Relaxed structures from a DFT study of an adlayer of NH on Si-terminated TiSi(210) (axes b < c < a)

They can include metastable forms and reference structures, such as a clean host or a free molecule. Learned potentials proposed many of the starting structures, and made any amorphous part.

A slab (HNSi32Ti32), relaxed in rev-vdW-DF2 with the first 36 atoms held:
66
Lattice="10.9641 0 0 -4.5495 8.8918 0 0 0 25" pbc="T T F"
Si -0.157 1.901 6
Si 4.657 3.206 6
Si -2.432 6.347 6
Si 2.382 7.652 6
Ti 2.087 3.151 6.142
Ti 6.984 4.295 6.142
Ti -0.188 7.597 6.142
Ti 4.709 8.741 6.142
Ti 1.447 0.019 6.636
Ti 6.344 1.162 6.636
Ti -0.828 4.465 6.636
Ti 4.069 5.608 6.636
Si 3.774 1.107 6.778
Si 8.588 2.413 6.778
Si 1.499 5.553 6.778
Si 6.313 6.859 6.778
Si 8.401 0.67 8.426
Si 2.251 1.975 8.426
Si 6.126 5.116 8.426
Si -0.024 6.421 8.426
Ti -0.319 1.92 8.568
Ti 4.578 3.064 8.568
Ti -2.594 6.366 8.568
Ti 2.303 7.51 8.568
Ti 7.73 3.234 9.062
Ti 1.663 4.377 9.062
Ti 5.455 7.68 9.062
Ti -0.612 8.823 9.062
Si 6.182 1.181 9.204
Si -0.907 4.322 9.204
Si 3.907 5.627 9.204
Si -3.182 8.768 9.204
Si -0.155 0.744 10.852
Si 3.72 3.885 10.852
Si -2.43 5.19 10.852
Si 1.445 8.331 10.852
Ti 8.229 0.694 11.034
Ti 2.169 1.824 11.045
Ti 5.959 5.155 11.032
Ti -0.098 6.264 11.033
Ti 5.321 1.994 11.504
Ti -0.743 3.13 11.502
Ti 3.043 6.444 11.51
Ti -3.033 7.583 11.528
Si 7.625 3.137 11.605
Si 1.517 4.343 11.626
Si 5.339 7.586 11.642
Si -0.76 8.793 11.624
Ti -0.254 0.671 13.339
Ti 3.569 3.91 13.352
Si 6.126 3.851 13.402
Ti -2.561 5.12 13.408
Ti 1.329 8.361 13.35
Si 1.288 2.736 13.532
Si -0.941 7.19 13.475
Si 3.898 8.362 13.536
Ti 7.866 1.908 13.749
Ti 2.965 0.861 13.774
Ti 0.659 5.286 13.764
Ti 5.625 6.337 13.819
Si 5.25 1.818 14.199
Si -0.963 3.228 14.184
Si 2.969 6.273 14.193
Si -3.177 7.819 14.238
N 7.347 6.227 14.915
H 7.465 5.967 15.898

A slab (HNSi32Ti32), relaxed in rev-vdW-DF2 with the first 36 atoms held:
66
Lattice="10.9641 0 0 -4.5495 8.8918 0 0 0 25" pbc="T T F"
Si -0.157 1.901 6
Si 4.657 3.206 6
Si -2.432 6.347 6
Si 2.382 7.652 6
Ti 2.087 3.151 6.142
Ti 6.984 4.295 6.142
Ti -0.188 7.597 6.142
Ti 4.709 8.741 6.142
Ti 1.447 0.019 6.636
Ti 6.344 1.162 6.636
Ti -0.828 4.465 6.636
Ti 4.069 5.608 6.636
Si 3.774 1.107 6.778
Si 8.588 2.413 6.778
Si 1.499 5.553 6.778
Si 6.313 6.859 6.778
Si 8.401 0.67 8.426
Si 2.251 1.975 8.426
Si 6.126 5.116 8.426
Si -0.024 6.421 8.426
Ti -0.319 1.92 8.568
Ti 4.578 3.064 8.568
Ti -2.594 6.366 8.568
Ti 2.303 7.51 8.568
Ti 7.73 3.234 9.062
Ti 1.663 4.377 9.062
Ti 5.455 7.68 9.062
Ti -0.612 8.823 9.062
Si 6.182 1.181 9.204
Si -0.907 4.322 9.204
Si 3.907 5.627 9.204
Si -3.182 8.768 9.204
Si -0.155 0.744 10.852
Si 3.72 3.885 10.852
Si -2.43 5.19 10.852
Si 1.445 8.331 10.852
Ti 8.224 0.693 11.032
Ti 2.174 1.827 11.043
Ti 5.954 5.139 11.035
Ti -0.105 6.267 11.034
Ti 5.33 1.992 11.53
Ti -0.747 3.144 11.507
Ti 3.041 6.444 11.492
Ti -3.022 7.587 11.508
Si 7.634 3.131 11.632
Si 1.514 4.351 11.618
Si 5.358 7.57 11.605
Si -0.757 8.791 11.62
Ti -0.195 0.632 13.348
Ti 3.564 3.978 13.364
Si 6.165 3.95 13.441
Ti -2.487 5.089 13.353
Si 3.948 8.331 13.414
Ti 1.33 8.452 13.398
Si 1.291 2.753 13.529
Si -0.963 7.192 13.526
Ti 2.841 0.801 13.733
Ti 7.82 1.867 13.812
Ti 0.652 5.281 13.758
Ti 5.577 6.347 13.774
Si 5.043 1.928 14.201
Si -0.96 3.188 14.184
Si 2.947 6.322 14.185
Si -3.231 7.612 14.189
N 6.394 1.053 14.971
H 6.371 0.752 15.948

A slab (H4N4Si32Ti32), relaxed in rev-vdW-DF2 with the first 36 atoms held:
72
Lattice="10.9641 0 0 -4.5495 8.8918 0 0 0 25" pbc="T T F"
Si -0.157 1.901 6
Si 4.657 3.206 6
Si -2.432 6.347 6
Si 2.382 7.652 6
Ti 2.087 3.151 6.142
Ti 6.984 4.295 6.142
Ti -0.188 7.597 6.142
Ti 4.709 8.741 6.142
Ti 1.447 0.019 6.636
Ti 6.344 1.162 6.636
Ti -0.828 4.465 6.636
Ti 4.069 5.608 6.636
Si 3.774 1.107 6.778
Si 8.588 2.413 6.778
Si 1.499 5.553 6.778
Si 6.313 6.859 6.778
Si 8.401 0.67 8.426
Si 2.251 1.975 8.426
Si 6.126 5.116 8.426
Si -0.024 6.421 8.426
Ti -0.319 1.92 8.568
Ti 4.578 3.064 8.568
Ti -2.594 6.366 8.568
Ti 2.303 7.51 8.568
Ti 7.73 3.234 9.062
Ti 1.663 4.377 9.062
Ti 5.455 7.68 9.062
Ti -0.612 8.823 9.062
Si 6.182 1.181 9.204
Si -0.907 4.322 9.204
Si 3.907 5.627 9.204
Si -3.182 8.768 9.204
Si -0.155 0.744 10.852
Si 3.72 3.885 10.852
Si -2.43 5.19 10.852
Si 1.445 8.331 10.852
Ti 8.238 0.695 11.014
Ti 2.176 1.826 11.015
Ti 5.963 5.141 11.014
Ti -0.099 6.272 11.015
Ti 5.31 2.007 11.517
Ti -0.747 3.13 11.514
Ti 3.035 6.453 11.517
Ti -3.021 7.576 11.514
Si 7.63 3.12 11.616
Si 1.512 4.362 11.616
Si 5.355 7.566 11.616
Si -0.763 8.808 11.616
Ti -0.311 0.707 13.382
Si 1.252 2.744 13.377
Ti 3.596 3.786 13.386
Si 6.164 3.855 13.374
Ti -2.585 5.153 13.382
Si -1.023 7.189 13.377
Ti 1.321 8.232 13.386
Si 3.889 8.301 13.374
Ti 2.99 0.903 13.821
Ti 7.962 1.894 13.82
Ti 0.716 5.35 13.821
Ti 5.688 6.34 13.82
Si 5.464 1.678 14.256
Si -0.924 3.451 14.252
Si 3.189 6.124 14.256
Si -3.199 7.898 14.253
N 9.661 1.847 14.934
N 3.939 2.317 14.933
N 7.386 6.293 14.934
N 1.665 6.763 14.933
H 9.816 1.592 15.911
H 3.821 2.587 15.911
H 7.54 6.036 15.911
H 1.547 7.033 15.911

A slab (H4N4Si32Ti32), relaxed in rev-vdW-DF2 with the first 36 atoms held:
72
Lattice="10.9641 0 0 -4.5495 8.8918 0 0 0 25" pbc="T T F"
Si -0.157 1.901 6
Si 4.657 3.206 6
Si -2.432 6.347 6
Si 2.382 7.652 6
Ti 2.087 3.151 6.142
Ti 6.984 4.295 6.142
Ti -0.188 7.597 6.142
Ti 4.709 8.741 6.142
Ti 1.447 0.019 6.636
Ti 6.344 1.162 6.636
Ti -0.828 4.465 6.636
Ti 4.069 5.608 6.636
Si 3.774 1.107 6.778
Si 8.588 2.413 6.778
Si 1.499 5.553 6.778
Si 6.313 6.859 6.778
Si 8.401 0.67 8.426
Si 2.251 1.975 8.426
Si 6.126 5.116 8.426
Si -0.024 6.421 8.426
Ti -0.319 1.92 8.568
Ti 4.578 3.064 8.568
Ti -2.594 6.366 8.568
Ti 2.303 7.51 8.568
Ti 7.73 3.234 9.062
Ti 1.663 4.377 9.062
Ti 5.455 7.68 9.062
Ti -0.612 8.823 9.062
Si 6.182 1.181 9.204
Si -0.907 4.322 9.204
Si 3.907 5.627 9.204
Si -3.182 8.768 9.204
Si -0.155 0.744 10.852
Si 3.72 3.885 10.852
Si -2.43 5.19 10.852
Si 1.445 8.331 10.852
Ti 8.23 0.678 11.021
Ti 2.164 1.839 11.024
Ti 5.966 5.129 11.026
Ti -0.097 6.275 11.016
Ti -0.736 3.141 11.494
Ti 3.032 6.449 11.514
Ti -3.024 7.59 11.525
Ti 5.311 1.995 11.566
Si 7.651 3.106 11.61
Si 1.507 4.367 11.607
Si 5.371 7.544 11.604
Si -0.773 8.811 11.6
Ti -0.224 0.669 13.335
Si 6.168 3.883 13.343
Si 1.209 2.765 13.417
Ti 3.558 3.837 13.373
Ti -2.537 5.115 13.401
Si -1.011 7.209 13.379
Ti 1.355 8.31 13.43
Si 4.003 8.297 13.365
Ti 2.913 0.895 13.782
Ti 7.916 1.846 13.792
Ti 0.673 5.338 13.79
Ti 5.701 6.333 13.833
Si 5.3 1.81 14.167
Si -0.964 3.249 14.212
Si 3.166 6.178 14.232
Si -3.183 7.858 14.273
N 7.422 6.255 14.941
N 1.624 6.763 14.913
N 6.543 0.935 15.01
N 3.829 2.288 14.95
H 3.689 2.615 15.909
H 7.568 5.989 15.917
H 1.485 6.971 15.906
H 6.572 0.697 16.004

A slab (H4N4Si32Ti32), relaxed in rev-vdW-DF2 with the first 36 atoms held:
72
Lattice="10.9641 0 0 -4.5495 8.8918 0 0 0 25" pbc="T T F"
Si -0.157 1.901 6
Si 4.657 3.206 6
Si -2.432 6.347 6
Si 2.382 7.652 6
Ti 2.087 3.151 6.142
Ti 6.984 4.295 6.142
Ti -0.188 7.597 6.142
Ti 4.709 8.741 6.142
Ti 1.447 0.019 6.636
Ti 6.344 1.162 6.636
Ti -0.828 4.465 6.636
Ti 4.069 5.608 6.636
Si 3.774 1.107 6.778
Si 8.588 2.413 6.778
Si 1.499 5.553 6.778
Si 6.313 6.859 6.778
Si 8.401 0.67 8.426
Si 2.251 1.975 8.426
Si 6.126 5.116 8.426
Si -0.024 6.421 8.426
Ti -0.319 1.92 8.568
Ti 4.578 3.064 8.568
Ti -2.594 6.366 8.568
Ti 2.303 7.51 8.568
Ti 7.73 3.234 9.062
Ti 1.663 4.377 9.062
Ti 5.455 7.68 9.062
Ti -0.612 8.823 9.062
Si 6.182 1.181 9.204
Si -0.907 4.322 9.204
Si 3.907 5.627 9.204
Si -3.182 8.768 9.204
Si -0.155 0.744 10.852
Si 3.72 3.885 10.852
Si -2.43 5.19 10.852
Si 1.445 8.331 10.852
Ti 8.234 0.691 11.022
Ti 2.172 1.835 11.024
Ti 5.962 5.137 11.011
Ti -0.115 6.282 11.032
Ti -0.747 3.135 11.511
Ti 3.051 6.451 11.486
Ti -3.018 7.574 11.515
Ti 5.314 1.983 11.578
Si 7.641 3.115 11.619
Si 1.507 4.382 11.586
Si 5.372 7.555 11.591
Si -0.775 8.807 11.627
Si 6.149 3.9 13.343
Si 3.927 8.258 13.324
Ti -0.31 0.722 13.383
Si 1.23 2.791 13.36
Ti 3.533 3.925 13.39
Ti -2.575 5.187 13.392
Ti 1.356 8.401 13.382
Si -0.941 7.244 13.493
Ti 0.693 5.342 13.736
Ti 2.898 0.937 13.8
Ti 7.937 1.876 13.833
Ti 5.635 6.327 13.798
Si 5.283 1.868 14.188
Si 2.995 6.285 14.21
Si -3.215 7.881 14.23
Si -0.932 3.456 14.254
N 9.668 1.836 14.925
N 7.351 6.292 14.924
N 6.49 0.898 14.975
N 3.814 2.335 14.964
H 9.819 1.604 15.909
H 3.652 2.683 15.911
H 7.487 6.056 15.909
H 6.531 0.6 15.953

A slab (H4N4Si32Ti32), relaxed in rev-vdW-DF2 with the first 36 atoms held:
72
Lattice="10.9641 0 0 -4.5495 8.8918 0 0 0 25" pbc="T T F"
Si -0.157 1.901 6
Si 4.657 3.206 6
Si -2.432 6.347 6
Si 2.382 7.652 6
Ti 2.087 3.151 6.142
Ti 6.984 4.295 6.142
Ti -0.188 7.597 6.142
Ti 4.709 8.741 6.142
Ti 1.447 0.019 6.636
Ti 6.344 1.162 6.636
Ti -0.828 4.465 6.636
Ti 4.069 5.608 6.636
Si 3.774 1.107 6.778
Si 8.588 2.413 6.778
Si 1.499 5.553 6.778
Si 6.313 6.859 6.778
Si 8.401 0.67 8.426
Si 2.251 1.975 8.426
Si 6.126 5.116 8.426
Si -0.024 6.421 8.426
Ti -0.319 1.92 8.568
Ti 4.578 3.064 8.568
Ti -2.594 6.366 8.568
Ti 2.303 7.51 8.568
Ti 7.73 3.234 9.062
Ti 1.663 4.377 9.062
Ti 5.455 7.68 9.062
Ti -0.612 8.823 9.062
Si 6.182 1.181 9.204
Si -0.907 4.322 9.204
Si 3.907 5.627 9.204
Si -3.182 8.768 9.204
Si -0.155 0.744 10.852
Si 3.72 3.885 10.852
Si -2.43 5.19 10.852
Si 1.445 8.331 10.852
Ti 8.234 0.672 11.029
Ti 2.163 1.839 11.021
Ti 5.959 5.118 11.029
Ti -0.112 6.285 11.021
Ti -0.736 3.153 11.499
Ti -3.011 7.599 11.499
Ti 5.31 1.992 11.557
Si 7.662 3.092 11.602
Si 1.502 4.372 11.598
Ti 3.035 6.438 11.557
Si 5.387 7.538 11.602
Si -0.773 8.818 11.598
Ti -0.178 0.645 13.346
Ti -2.452 5.091 13.346
Si 1.226 2.781 13.411
Ti 3.6 3.919 13.428
Si 6.28 3.9 13.35
Si -1.048 7.227 13.411
Si 4.005 8.346 13.35
Ti 1.326 8.365 13.428
Ti 2.875 0.88 13.771
Ti 7.903 1.846 13.802
Ti 0.6 5.325 13.771
Ti 5.629 6.292 13.802
Si 5.269 1.872 14.139
Si 2.995 6.317 14.14
Si -0.953 3.206 14.208
Si -3.227 7.652 14.208
N 3.79 2.298 14.939
N 1.515 6.744 14.939
N 6.476 0.956 14.997
N 4.201 5.402 14.998
H 3.65 2.545 15.922
H 1.375 6.991 15.922
H 6.485 0.767 16.003
H 4.21 5.214 16.004

A slab (H6N6Si32Ti32), relaxed in rev-vdW-DF2 with the first 36 atoms held:
76
Lattice="10.9641 0 0 -4.5495 8.8918 0 0 0 25" pbc="T T F"
Si -0.157 1.901 6
Si 4.657 3.206 6
Si -2.432 6.347 6
Si 2.382 7.652 6
Ti 2.087 3.151 6.142
Ti 6.984 4.295 6.142
Ti -0.188 7.597 6.142
Ti 4.709 8.741 6.142
Ti 1.447 0.019 6.636
Ti 6.344 1.162 6.636
Ti -0.828 4.465 6.636
Ti 4.069 5.608 6.636
Si 3.774 1.107 6.778
Si 8.588 2.413 6.778
Si 1.499 5.553 6.778
Si 6.313 6.859 6.778
Si 8.401 0.67 8.426
Si 2.251 1.975 8.426
Si 6.126 5.116 8.426
Si -0.024 6.421 8.426
Ti -0.319 1.92 8.568
Ti 4.578 3.064 8.568
Ti -2.594 6.366 8.568
Ti 2.303 7.51 8.568
Ti 7.73 3.234 9.062
Ti 1.663 4.377 9.062
Ti 5.455 7.68 9.062
Ti -0.612 8.823 9.062
Si 6.182 1.181 9.204
Si -0.907 4.322 9.204
Si 3.907 5.627 9.204
Si -3.182 8.768 9.204
Si -0.155 0.744 10.852
Si 3.72 3.885 10.852
Si -2.43 5.19 10.852
Si 1.445 8.331 10.852
Ti 8.24 0.678 11.007
Ti 2.16 1.841 11.012
Ti 5.965 5.124 11.007
Ti -0.115 6.287 11.012
Ti -0.735 3.136 11.508
Ti -3.009 7.582 11.508
Ti 5.312 1.994 11.553
Si 7.668 3.085 11.593
Si 1.494 4.385 11.591
Ti 3.037 6.44 11.553
Si 5.394 7.531 11.593
Si -0.781 8.831 11.591
Si 6.23 3.85 13.273
Si 3.955 8.296 13.273
Ti -0.283 0.719 13.391
Si 1.246 2.81 13.374
Ti 3.588 3.934 13.427
Ti -2.558 5.165 13.391
Si -1.029 7.256 13.374
Ti 1.314 8.38 13.427
Ti 2.907 0.937 13.769
Ti 7.954 1.851 13.829
Ti 0.632 5.383 13.769
Ti 5.679 6.297 13.829
Si 5.296 1.869 14.16
Si 3.021 6.315 14.16
Si -0.937 3.45 14.257
Si -3.211 7.896 14.257
N 9.694 1.836 14.934
N 7.419 6.282 14.934
N 6.492 0.93 14.997
N 3.828 2.319 14.958
N 4.217 5.376 14.997
N 1.554 6.765 14.958
H 9.848 1.613 15.92
H 3.69 2.604 15.929
H 7.573 6.058 15.92
H 1.415 7.05 15.929
H 6.52 0.72 15.999
H 4.245 5.166 15.999

A slab (H6N6Si32Ti32), relaxed in rev-vdW-DF2 with the first 36 atoms held:
76
Lattice="10.9641 0 0 -4.5495 8.8918 0 0 0 25" pbc="T T F"
Si -0.157 1.901 6
Si 4.657 3.206 6
Si -2.432 6.347 6
Si 2.382 7.652 6
Ti 2.087 3.151 6.142
Ti 6.984 4.295 6.142
Ti -0.188 7.597 6.142
Ti 4.709 8.741 6.142
Ti 1.447 0.019 6.636
Ti 6.344 1.162 6.636
Ti -0.828 4.465 6.636
Ti 4.069 5.608 6.636
Si 3.774 1.107 6.778
Si 8.588 2.413 6.778
Si 1.499 5.553 6.778
Si 6.313 6.859 6.778
Si 8.401 0.67 8.426
Si 2.251 1.975 8.426
Si 6.126 5.116 8.426
Si -0.024 6.421 8.426
Ti -0.319 1.92 8.568
Ti 4.578 3.064 8.568
Ti -2.594 6.366 8.568
Ti 2.303 7.51 8.568
Ti 7.73 3.234 9.062
Ti 1.663 4.377 9.062
Ti 5.455 7.68 9.062
Ti -0.612 8.823 9.062
Si 6.182 1.181 9.204
Si -0.907 4.322 9.204
Si 3.907 5.627 9.204
Si -3.182 8.768 9.204
Si -0.155 0.744 10.852
Si 3.72 3.885 10.852
Si -2.43 5.19 10.852
Si 1.445 8.331 10.852
Ti 8.238 0.67 11.008
Ti 2.139 1.847 11.023
Ti 5.964 5.111 11.017
Ti -0.114 6.293 11.012
Ti 5.338 2.015 11.479
Ti -0.752 3.139 11.556
Si 7.656 3.081 11.574
Si 1.49 4.408 11.6
Ti 3.049 6.43 11.575
Si 5.374 7.525 11.586
Ti -3.027 7.595 11.553
Si -0.77 8.885 11.571
Si 6.246 3.778 13.323
Si -0.996 7.28 13.253
Si 3.928 8.307 13.329
Ti -0.184 0.633 13.437
Si 1.37 2.844 13.371
Ti 3.665 3.969 13.377
Ti -2.477 5.083 13.435
Ti 1.3 8.376 13.4
Ti 2.926 0.895 13.782
Ti 7.892 1.804 13.765
Ti 0.591 5.39 13.817
Ti 5.653 6.258 13.783
Si -0.886 3.199 14.137
Si 5.265 1.82 14.211
Si 3.009 6.302 14.184
Si -3.161 7.639 14.152
N 9.592 1.746 14.943
N 1.375 0.273 14.993
N -0.96 4.706 15.002
N 4.216 5.328 14.975
N 7.357 6.18 14.972
N 1.563 6.813 14.971
H 9.717 1.507 15.93
H 1.423 7.14 15.929
H 1.223 0.412 15.996
H -1.113 4.832 16.007
H 4.264 5.033 15.954
H 7.487 5.941 15.959

A slab (H6N6Si32Ti32), relaxed in rev-vdW-DF2 with the first 36 atoms held:
76
Lattice="10.9641 0 0 -4.5495 8.8918 0 0 0 25" pbc="T T F"
Si -0.157 1.901 6
Si 4.657 3.206 6
Si -2.432 6.347 6
Si 2.382 7.652 6
Ti 2.087 3.151 6.142
Ti 6.984 4.295 6.142
Ti -0.188 7.597 6.142
Ti 4.709 8.741 6.142
Ti 1.447 0.019 6.636
Ti 6.344 1.162 6.636
Ti -0.828 4.465 6.636
Ti 4.069 5.608 6.636
Si 3.774 1.107 6.778
Si 8.588 2.413 6.778
Si 1.499 5.553 6.778
Si 6.313 6.859 6.778
Si 8.401 0.67 8.426
Si 2.251 1.975 8.426
Si 6.126 5.116 8.426
Si -0.024 6.421 8.426
Ti -0.319 1.92 8.568
Ti 4.578 3.064 8.568
Ti -2.594 6.366 8.568
Ti 2.303 7.51 8.568
Ti 7.73 3.234 9.062
Ti 1.663 4.377 9.062
Ti 5.455 7.68 9.062
Ti -0.612 8.823 9.062
Si 6.182 1.181 9.204
Si -0.907 4.322 9.204
Si 3.907 5.627 9.204
Si -3.182 8.768 9.204
Si -0.155 0.744 10.852
Si 3.72 3.885 10.852
Si -2.43 5.19 10.852
Si 1.445 8.331 10.852
Ti 8.241 0.668 11.009
Ti 2.159 1.842 11.018
Ti 5.96 5.125 11.008
Ti -0.129 6.291 11.025
Ti 3.062 6.446 11.496
Ti -3.009 7.583 11.507
Ti 5.317 1.988 11.565
Ti -0.75 3.141 11.565
Si 7.654 3.08 11.576
Si 1.497 4.407 11.583
Si 5.398 7.527 11.588
Si -0.779 8.848 11.592
Si 1.273 2.781 13.327
Si 6.229 3.869 13.276
Si 3.937 8.26 13.277
Ti -0.272 0.654 13.382
Ti -2.483 5.133 13.432
Si -0.937 7.335 13.381
Ti 1.374 8.452 13.392
Ti 3.567 4.006 13.457
Ti 2.909 0.947 13.799
Ti 7.907 1.819 13.782
Ti 0.578 5.333 13.755
Ti 5.631 6.288 13.84
Si 5.287 1.907 14.177
Si -0.936 3.214 14.161
Si 2.805 6.373 14.2
Si -3.173 7.845 14.229
N 7.408 6.247 14.914
N 6.467 0.923 14.988
N 9.62 1.739 14.964
N 3.829 2.362 14.976
N -0.913 4.737 15.003
N 4.156 5.502 14.992
H 9.774 1.482 15.942
H 7.501 6.034 15.911
H 6.511 0.659 15.974
H 3.684 2.626 15.953
H -1.094 4.914 15.993
H 4.129 5.287 15.992

A slab (H6N6Si32Ti32), relaxed in rev-vdW-DF2 with the first 36 atoms held:
76
Lattice="10.9641 0 0 -4.5495 8.8918 0 0 0 25" pbc="T T F"
Si -0.157 1.901 6
Si 4.657 3.206 6
Si -2.432 6.347 6
Si 2.382 7.652 6
Ti 2.087 3.151 6.142
Ti 6.984 4.295 6.142
Ti -0.188 7.597 6.142
Ti 4.709 8.741 6.142
Ti 1.447 0.019 6.636
Ti 6.344 1.162 6.636
Ti -0.828 4.465 6.636
Ti 4.069 5.608 6.636
Si 3.774 1.107 6.778
Si 8.588 2.413 6.778
Si 1.499 5.553 6.778
Si 6.313 6.859 6.778
Si 8.401 0.67 8.426
Si 2.251 1.975 8.426
Si 6.126 5.116 8.426
Si -0.024 6.421 8.426
Ti -0.319 1.92 8.568
Ti 4.578 3.064 8.568
Ti -2.594 6.366 8.568
Ti 2.303 7.51 8.568
Ti 7.73 3.234 9.062
Ti 1.663 4.377 9.062
Ti 5.455 7.68 9.062
Ti -0.612 8.823 9.062
Si 6.182 1.181 9.204
Si -0.907 4.322 9.204
Si 3.907 5.627 9.204
Si -3.182 8.768 9.204
Si -0.155 0.744 10.852
Si 3.72 3.885 10.852
Si -2.43 5.19 10.852
Si 1.445 8.331 10.852
Ti 8.239 0.66 11.018
Ti 2.152 1.854 11.02
Ti 5.964 5.124 11.019
Ti -0.117 6.28 11.004
Ti -0.727 3.153 11.508
Ti -3.021 7.593 11.51
Ti 5.314 1.994 11.555
Si 7.67 3.076 11.573
Si 1.497 4.399 11.602
Ti 3.037 6.444 11.552
Si 5.389 7.527 11.604
Si -0.784 8.852 11.566
Ti -0.169 0.642 13.342
Si 6.243 3.845 13.273
Si -1.025 7.283 13.278
Si 4.024 8.332 13.348
Si 1.249 2.774 13.359
Ti 3.595 3.924 13.432
Ti 1.33 8.38 13.422
Ti -2.455 5.056 13.459
Ti 2.903 0.909 13.77
Ti 7.844 1.806 13.764
Ti 0.553 5.341 13.821
Ti 5.7 6.283 13.842
Si 3.001 6.313 14.136
Si 5.262 1.863 14.152
Si -0.991 3.021 14.203
Si -3.158 7.822 14.269
N 7.46 6.215 14.941
N 1.541 6.793 14.937
N 6.466 0.944 15.005
N 3.808 2.321 14.965
N -0.886 4.611 15.009
N 4.206 5.389 14.989
H 3.677 2.574 15.946
H 7.545 6.003 15.938
H 1.416 7.049 15.92
H 6.495 0.72 16.002
H -1.094 4.735 16.003
H 4.21 5.193 15.995

A slab (H8N8Si32Ti32), relaxed in rev-vdW-DF2 with the first 36 atoms held:
80
Lattice="10.9641 0 0 -4.5495 8.8918 0 0 0 25" pbc="T T F"
Si -0.157 1.901 6
Si 4.657 3.206 6
Si -2.432 6.347 6
Si 2.382 7.652 6
Ti 2.087 3.151 6.142
Ti 6.984 4.295 6.142
Ti -0.188 7.597 6.142
Ti 4.709 8.741 6.142
Ti 1.447 0.019 6.636
Ti 6.344 1.162 6.636
Ti -0.828 4.465 6.636
Ti 4.069 5.608 6.636
Si 3.774 1.107 6.778
Si 8.588 2.413 6.778
Si 1.499 5.553 6.778
Si 6.313 6.859 6.778
Si 8.401 0.67 8.426
Si 2.251 1.975 8.426
Si 6.126 5.116 8.426
Si -0.024 6.421 8.426
Ti -0.319 1.92 8.568
Ti 4.578 3.064 8.568
Ti -2.594 6.366 8.568
Ti 2.303 7.51 8.568
Ti 7.73 3.234 9.062
Ti 1.663 4.377 9.062
Ti 5.455 7.68 9.062
Ti -0.612 8.823 9.062
Si 6.182 1.181 9.204
Si -0.907 4.322 9.204
Si 3.907 5.627 9.204
Si -3.182 8.768 9.204
Si -0.155 0.744 10.852
Si 3.72 3.885 10.852
Si -2.43 5.19 10.852
Si 1.445 8.331 10.852
Ti 8.241 0.655 11.001
Ti 2.146 1.852 11.002
Ti 5.966 5.101 11.001
Ti -0.129 6.298 11.002
Ti -0.743 3.147 11.549
Ti -3.018 7.593 11.549
Ti 5.323 1.999 11.552
Si 7.675 3.053 11.564
Si 1.486 4.436 11.565
Ti 3.048 6.445 11.552
Si 5.4 7.499 11.564
Si -0.788 8.882 11.565
Si 1.295 2.85 13.265
Si 6.277 3.826 13.263
Si -0.98 7.296 13.265
Si 4.002 8.271 13.263
Ti -0.175 0.633 13.444
Ti 3.62 3.935 13.442
Ti -2.449 5.079 13.444
Ti 1.346 8.381 13.442
Ti 2.894 0.943 13.786
Ti 7.942 1.793 13.783
Ti 0.619 5.388 13.786
Ti 5.667 6.239 13.783
Si 5.3 1.859 14.157
Si -0.874 3.208 14.155
Si 3.025 6.305 14.157
Si -3.149 7.654 14.155
N 1.339 0.283 15
N 6.497 0.915 14.998
N 9.657 1.748 14.975
N 3.862 2.361 14.974
N -0.936 4.729 14.999
N 4.222 5.362 14.998
N 7.382 6.195 14.975
N 1.587 6.806 14.974
H 1.185 0.434 16.001
H 6.531 0.701 15.999
H 9.798 1.52 15.963
H 3.753 2.612 15.961
H -1.09 4.879 16.001
H 4.257 5.147 15.999
H 7.523 5.965 15.962
H 1.479 7.058 15.96

A slab (H8N8Si32Ti32), relaxed in rev-vdW-DF2 with the first 36 atoms held:
80
Lattice="10.9641 0 0 -4.5495 8.8918 0 0 0 25" pbc="T T F"
Si -0.157 1.901 6
Si 4.657 3.206 6
Si -2.432 6.347 6
Si 2.382 7.652 6
Ti 2.087 3.151 6.142
Ti 6.984 4.295 6.142
Ti -0.188 7.597 6.142
Ti 4.709 8.741 6.142
Ti 1.447 0.019 6.636
Ti 6.344 1.162 6.636
Ti -0.828 4.465 6.636
Ti 4.069 5.608 6.636
Si 3.774 1.107 6.778
Si 8.588 2.413 6.778
Si 1.499 5.553 6.778
Si 6.313 6.859 6.778
Si 8.401 0.67 8.426
Si 2.251 1.975 8.426
Si 6.126 5.116 8.426
Si -0.024 6.421 8.426
Ti -0.319 1.92 8.568
Ti 4.578 3.064 8.568
Ti -2.594 6.366 8.568
Ti 2.303 7.51 8.568
Ti 7.73 3.234 9.062
Ti 1.663 4.377 9.062
Ti 5.455 7.68 9.062
Ti -0.612 8.823 9.062
Si 6.182 1.181 9.204
Si -0.907 4.322 9.204
Si 3.907 5.627 9.204
Si -3.182 8.768 9.204
Si -0.155 0.744 10.852
Si 3.72 3.885 10.852
Si -2.43 5.19 10.852
Si 1.445 8.331 10.852
Ti 8.234 0.654 11.006
Ti 2.152 1.85 11.031
Ti 5.963 5.113 11.008
Ti -0.128 6.29 10.998
Ti 5.321 1.987 11.539
Ti -0.739 3.157 11.499
Si 7.668 3.068 11.554
Si 1.49 4.412 11.585
Ti 3.034 6.44 11.557
Si 5.382 7.516 11.58
Ti -3.035 7.6 11.56
Si -0.789 8.861 11.557
Si 6.23 3.821 13.249
Si 1.203 2.748 13.291
Si -1 7.265 13.257
Si 4.06 8.344 13.337
Ti -0.095 0.615 13.405
Ti 1.337 8.386 13.418
Ti 3.569 3.941 13.483
Ti -2.446 5.005 13.453
Ti 7.815 1.781 13.73
Ti 2.909 0.866 13.775
Ti 0.597 5.345 13.812
Ti 5.692 6.237 13.789
Si 5.261 1.852 14.14
Si 3.046 6.374 14.148
Si -1.048 2.947 14.206
Si -3.135 7.608 14.181
N 1.762 3.887 14.569
N -0.936 4.565 14.944
N 1.57 6.859 14.913
N 1.351 0.245 15.005
N 6.474 0.93 14.988
N 3.839 2.291 14.981
N 4.22 5.418 14.999
N 7.401 6.146 14.986
H 1.728 3.534 15.532
H -1.1 4.693 15.947
H 1.445 7.058 15.909
H 1.174 0.422 15.996
H 6.496 0.699 15.984
H 3.735 2.522 15.973
H 4.238 5.207 16.001
H 7.515 5.896 15.972
